Relaxed point defects in MgWN2 (P63/mmc)

Each is one defect in a periodic cell, named by the atoms that it adds and removes. Nearby atoms may have rearranged, and its site needn't be the most stable one. Unless it was free, the lattice is the bulk crystal's, which may come from another functional.

One interstitial H atom (HMg24N48W24, charge -1), relaxed in r2SCAN:
97
Lattice="8.7281 5.0392 0 0 10.0784 0 0 0 10.5659" pbc="T T T"
Mg 1.457 2.525 0.011
Mg 2.917 10.074 0.01
Mg 8.724 15.113 0.011
N 1.457 4.203 1.323
N 4.373 4.205 1.321
N 0 6.708 1.321
N 2.913 6.709 1.321
N 5.811 6.721 1.321
N 8.714 6.727 1.307
N 1.457 9.22 1.308
N 4.371 9.235 1.321
N 7.268 9.244 1.321
N 2.926 11.765 1.308
N 5.83 11.76 1.321
N 7.271 14.273 1.323
W 1.454 0.839 2.595
W 2.922 3.361 2.614
W 1.456 5.874 2.627
W 4.364 5.88 2.628
W 7.266 5.887 2.613
W 0.005 8.386 2.613
W 2.908 8.387 2.613
W 5.816 8.4 2.628
W 8.718 8.401 2.613
W 4.373 10.926 2.613
W 7.273 10.917 2.628
W 5.823 13.439 2.627
N 1.458 4.19 3.931
N 4.369 4.199 3.931
N 0.003 6.715 3.931
N 2.909 6.717 3.932
N 5.82 6.72 3.932
N 8.684 6.744 3.863
N 1.457 9.186 3.865
N 4.357 9.243 3.93
N 7.273 9.237 3.932
N 2.955 11.782 3.865
N 5.821 11.759 3.932
N 7.283 14.28 3.931
H 1.445 0.84 5.016
Mg 1.456 2.515 5.281
Mg 0.002 5.033 5.271
Mg 2.91 5.034 5.271
Mg 5.824 5.041 5.271
Mg 1.456 7.566 5.274
Mg 4.361 7.562 5.271
Mg 7.282 7.554 5.274
Mg 0.002 10.077 5.279
Mg 2.904 10.081 5.281
Mg 5.815 10.079 5.271
Mg 4.358 12.593 5.274
Mg 7.278 12.599 5.271
N 0.008 3.344 6.623
N 2.904 3.345 6.623
N 5.822 3.362 6.613
N 1.454 5.875 6.613
N 4.365 5.88 6.604
N 7.292 5.879 6.622
N 0.01 8.411 6.622
N 2.901 8.411 6.623
N 5.817 8.4 6.613
N 4.35 10.92 6.624
N 7.273 10.917 6.604
N 1.46 10.917 6.875
W 1.456 4.196 7.924
W 4.37 4.201 7.916
W 0.002 6.715 7.916
W 2.909 6.714 7.917
W 5.82 6.72 7.916
W 4.365 9.238 7.924
W 7.273 9.237 7.916
W 5.824 11.761 7.916
W 7.278 14.278 7.924
W 0.011 1.674 7.983
W 1.458 9.246 7.982
W 2.905 11.753 7.983
N 2.918 3.375 9.236
N 5.823 3.361 9.219
N 1.455 5.875 9.219
N 4.365 5.879 9.218
N 7.258 5.876 9.236
N 2.921 8.384 9.236
N 5.818 8.399 9.219
N 8.723 8.413 9.236
N 4.383 10.916 9.236
N 7.274 10.917 9.218
N 8.719 13.423 9.236
N 1.456 10.917 9.33
Mg 0 5.04 10.556
Mg 2.912 5.04 10.556
Mg 5.818 5.039 10.556
Mg 1.456 7.55 10.556
Mg 4.367 7.556 10.556
Mg 7.268 7.562 10.556
Mg 5.823 10.077 10.556
Mg 4.372 12.601 10.557
Mg 7.274 12.595 10.556

One interstitial H atom (HMg46N92W46, charge +1), relaxed in r2SCAN:
185
Lattice="10.1828 7.5588 0 -1.4547 7.5588 10.5659 7.2735 -2.5196 10.5659" pbc="T T T"
N 2.91 1.68 1.341
N 4.363 4.2 1.341
N 8.728 6.721 1.34
W 1.456 0.84 2.641
W 2.911 3.359 2.641
W 5.818 3.358 2.642
W 7.272 5.878 2.641
W 10.184 5.878 2.64
W 8.729 8.398 2.641
N 2.911 1.68 3.943
N 5.819 1.68 3.942
N 1.458 4.201 3.942
N 4.365 4.2 3.942
N 7.273 4.199 3.941
N 5.818 6.719 3.943
N 8.729 6.717 3.94
N 11.639 6.719 3.942
N 10.185 9.238 3.944
Mg 2.915 -0.003 5.277
Mg 1.464 2.524 5.266
Mg 4.368 2.52 5.28
Mg 7.274 2.519 5.281
Mg 2.914 5.041 5.278
Mg 5.82 5.036 5.28
Mg 8.728 5.033 5.278
Mg 11.637 5.037 5.279
Mg 7.274 7.549 5.266
Mg 10.184 7.549 5.266
Mg 8.729 10.079 5.264
N 4.363 0.841 6.625
N 7.273 0.839 6.625
N 2.911 3.362 6.625
N 5.82 3.359 6.626
N 8.728 3.358 6.625
N 1.458 5.879 6.625
N 4.367 5.879 6.625
N 7.276 5.878 6.625
N 10.181 5.877 6.624
N 13.089 5.878 6.625
N 5.815 8.397 6.623
N 8.729 8.38 6.618
N 11.642 8.396 6.622
N 10.2 10.928 6.618
W 2.915 1.682 7.925
W 5.82 1.68 7.925
W 8.728 1.68 7.924
W 1.466 4.207 7.925
W 4.365 4.2 7.925
W 7.274 4.198 7.924
W 10.182 4.199 7.924
W 13.091 4.2 7.924
W 2.91 6.721 7.924
W 5.817 6.714 7.924
W 8.729 6.707 7.924
W 11.639 6.715 7.924
W 14.546 6.721 7.925
W 4.356 9.242 7.924
W 7.227 9.213 7.924
W 10.231 9.212 7.924
H 8.724 10.082 7.924
W 8.728 11.815 7.924
N 4.363 0.842 9.224
N 7.274 0.839 9.224
N 10.183 0.84 9.223
N 2.911 3.362 9.224
N 5.82 3.36 9.224
N 8.728 3.358 9.224
N 11.636 3.36 9.223
N 1.459 5.879 9.224
N 4.367 5.88 9.224
N 7.276 5.878 9.224
N 10.181 5.878 9.224
N 13.09 5.879 9.224
N 15.999 5.88 9.224
N 2.911 8.4 9.224
N 5.816 8.397 9.226
N 8.729 8.38 9.231
N 11.642 8.397 9.227
N 7.257 10.929 9.231
N 10.2 10.929 9.231
N 8.728 13.444 9.227
Mg 7.273 -2.511 10.571
Mg 5.819 0.002 10.568
Mg 8.729 0.002 10.568
Mg 4.368 2.52 10.569
Mg 7.274 2.519 10.568
Mg 10.182 2.519 10.568
Mg 13.087 2.522 10.571
Mg 2.915 5.042 10.571
Mg 5.82 5.036 10.57
Mg 8.728 5.033 10.571
Mg 11.636 5.036 10.569
Mg 14.544 5.041 10.569
Mg 7.274 7.549 10.583
Mg 10.183 7.548 10.583
Mg 1.457 7.562 10.57
Mg 4.36 7.557 10.572
Mg 13.098 7.555 10.572
Mg 2.907 10.08 10.569
Mg 5.81 10.083 10.582
Mg 8.728 10.078 10.585
Mg 11.647 10.083 10.583
Mg 7.265 12.604 10.582
Mg 10.191 12.604 10.582
N 7.274 -0.838 11.908
N 5.819 1.68 11.908
N 8.728 1.68 11.907
N 4.365 4.2 11.907
N 7.273 4.199 11.908
N 10.183 4.198 11.907
N 13.091 4.2 11.907
N 0 6.721 11.906
N 2.909 6.719 11.907
N 5.818 6.718 11.905
N 8.728 6.716 11.908
N 11.638 6.718 11.906
N 14.548 6.719 11.908
N 4.363 9.238 11.906
N 7.272 9.238 11.904
N 10.183 9.238 11.904
N 13.093 9.238 11.906
N 5.816 11.76 11.908
N 8.728 11.76 11.904
N 11.64 11.76 11.907
W 7.275 0.84 13.208
W 5.819 3.359 13.208
W 8.729 3.359 13.207
W 11.638 3.358 13.208
W 1.457 5.88 13.207
W 4.365 5.879 13.207
W 7.273 5.878 13.208
W 10.183 5.877 13.208
W 13.093 5.877 13.208
W 2.91 8.398 13.207
W 5.819 8.397 13.207
W 8.727 8.396 13.207
W 11.637 8.397 13.206
W 14.548 8.398 13.208
W 7.273 10.917 13.207
W 10.183 10.918 13.206
W 13.094 10.919 13.207
N 5.82 1.682 14.51
N 4.365 4.201 14.509
N 7.273 4.201 14.51
N 10.183 4.199 14.508
N 2.911 6.719 14.508
N 5.819 6.72 14.508
N 8.728 6.719 14.508
N 11.637 6.718 14.509
N 14.547 6.719 14.51
N 7.273 9.238 14.507
N 10.182 9.238 14.506
N 13.09 9.24 14.506
N 8.728 11.757 14.506
N 11.637 11.759 14.507
Mg 7.282 2.525 15.833
Mg 5.818 5.047 15.844
Mg 8.729 5.042 15.845
Mg 11.633 5.037 15.843
Mg 4.365 7.56 15.847
Mg 7.273 7.56 15.847
Mg 10.18 7.56 15.845
Mg 13.084 7.564 15.832
Mg 8.727 10.077 15.845
Mg 11.632 10.081 15.843
Mg 14.539 10.084 15.832
Mg 13.09 12.6 15.845
N 5.818 3.365 17.189
N 4.361 5.879 17.191
N 7.274 5.879 17.191
N 10.183 5.88 17.191
N 8.728 8.399 17.191
N 11.637 8.401 17.19
N 14.53 8.409 17.184
N 10.181 10.918 17.191
N 13.089 10.917 17.19
W 7.277 4.207 18.49
W 5.818 6.721 18.49
W 8.727 6.722 18.49
W 10.182 9.24 18.49
W 13.08 9.247 18.49
W 14.541 11.766 18.49
N 7.274 5.879 19.79
N 11.637 8.401 19.79
N 13.089 10.918 19.79
